Relaxed crystal structures

Hf3NbAl2C2 (P3m1), relaxed in r2SCAN:
{"group": "P3m1", "cell": {"a": 3.213, "c": 14.28}, "sites": [["Hf", "1a", 0, 0, 0], ["Hf", "1a", 0, 0, 0.3289], ["Hf", "1b", "1/3", "2/3", 0.5068], ["Nb", "1b", "1/3", "2/3", 0.8253], ["Al", "1a", 0, 0, 0.6703], ["Al", "1b", "1/3", "2/3", 0.1646], ["C", "1c", "2/3", "1/3", 0.4172], ["C", "1c", "2/3", "1/3", 0.9108]]}

Hf3NbAl2C2 (P3m1), relaxed in PBEsol:
{"group": "P3m1", "cell": {"a": 3.193, "c": 14.23}, "sites": [["Hf", "1a", 0, 0, 0], ["Hf", "1a", 0, 0, 0.3296], ["Hf", "1b", "1/3", "2/3", 0.5069], ["Nb", "1b", "1/3", "2/3", 0.826], ["Al", "1a", 0, 0, 0.6706], ["Al", "1b", "1/3", "2/3", 0.1651], ["C", "1c", "2/3", "1/3", 0.4177], ["C", "1c", "2/3", "1/3", 0.9108]]}
